Relaxed structures: P63/mmc Nb2AlC(0001) on P63/mmc Ti3AlC2(0001)

1 cell of Nb2AlC(0001) on 1 of Ti3AlC2(0001), with [1-210] along [11-20]; the film is strained by −1.0% and −1.0% in the plane and +0.9% along its normal. The learned potential PET-MAD placed the film on the substrate, for up to three pairs of terminations. DFT then relaxed up to 6 Å on each side of the interface, with the rest of the substrate held and the rest of the film rigid, and the same atoms of each slab alone.

The interface (4 Al, 6 C, 4 Nb and 6 Ti atoms), relaxed in r2SCAN+rVV10:
20
Lattice="3.0669 0 0 -1.5335 2.6561 0 0 0 44.8" pbc="T T F"
Al -1.53 2.655 7.109
Ti -0.001 1.77 9.348
C 1.533 0.884 10.437
Ti 3.065 0 11.717
C 0 1.771 13.006
Ti 1.534 0.885 14.084
Al 0 0 16.365
Ti 1.534 0.885 18.645
C 0.004 1.768 19.719
Ti -1.522 2.648 21.024
C 1.552 0.872 22.294
Ti 0.021 1.754 23.413
Nb 2.86 0.072 25.915
C 1.336 0.951 27.163
Nb -0.187 1.829 28.44
Al 2.877 0.06 30.689
Nb -0.19 1.831 32.936
C 1.343 0.944 34.202
Nb 2.878 0.058 35.45
Al -0.186 1.832 37.684

The strained slab of P63/mmc Nb2AlC(0001) alone (2 Al, 2 C and 4 Nb atoms), relaxed in r2SCAN+rVV10:
8
Lattice="3.0669 0 0 -1.5335 2.6561 0 0 0 25.6" pbc="T T F"
Nb 1.515 2.651 6.912
C 1.528 0.873 8.118
Nb 0 1.756 9.39
Al 1.524 2.646 11.656
Nb -0.009 1.76 13.903
C 1.524 0.874 15.169
Nb 1.525 2.644 16.417
Al -0.005 1.762 18.651

The interface (4 Al, 6 C, 4 Nb and 6 Ti atoms), relaxed in r2SCAN+rVV10:
20
Lattice="3.0669 0 0 -1.5335 2.6561 0 0 0 44.8" pbc="T T F"
Ti 1.532 0.886 7.284
C 0 1.771 8.323
Ti 3.065 0.001 9.641
C 1.535 0.886 10.919
Ti 0 1.771 11.991
Al 0 0 14.272
Ti 0 1.771 16.552
C 1.534 0.885 17.631
Ti 1.533 2.655 18.916
C 0 1.77 20.203
Ti 1.534 0.883 21.279
Al 1.532 2.653 23.547
Nb 1.523 0.886 25.807
C -0.003 1.766 27.058
Nb -1.528 2.647 28.32
Al 1.529 0.88 30.575
Nb 1.529 2.651 32.822
C -0.005 1.765 34.088
Nb 1.53 0.878 35.336
Al 1.533 2.653 37.57

The interface (4 Al, 6 C, 4 Nb and 6 Ti atoms), relaxed in r2SCAN+rVV10:
20
Lattice="3.0669 0 0 -1.5335 2.6561 0 0 0 44.8" pbc="T T F"
Al -1.53 2.655 7.295
Ti -0.001 1.77 9.534
C 1.533 0.884 10.623
Ti 3.065 0 11.903
C 0 1.771 13.192
Ti 1.534 0.885 14.27
Al 0 0 16.551
Ti 1.534 0.885 18.831
C -0.001 1.771 19.903
Ti 3.066 0 21.193
C 1.531 0.886 22.478
Ti -0.004 1.772 23.555
Al 3.064 0 25.821
Nb 0.004 1.767 28.084
C 1.531 0.885 29.332
Nb 3.056 0.005 30.592
Al -0.005 1.77 32.846
Nb 3.064 0.003 35.093
C 1.532 0.885 36.374
Nb -0.003 1.772 37.553

The strained slab of P63/mmc Nb2AlC(0001) alone (2 Al, 2 C and 4 Nb atoms), relaxed in r2SCAN+rVV10:
8
Lattice="3.0669 0 0 -1.5335 2.6561 0 0 0 25.6" pbc="T T F"
Al 3.053 0.003 6.94
Nb 0.003 1.764 9.18
C 1.53 0.882 10.435
Nb 3.057 0.001 11.69
Al -0.007 1.768 13.942
Nb 3.063 0.001 16.189
C 1.53 0.883 17.47
Nb -0.005 1.77 18.649
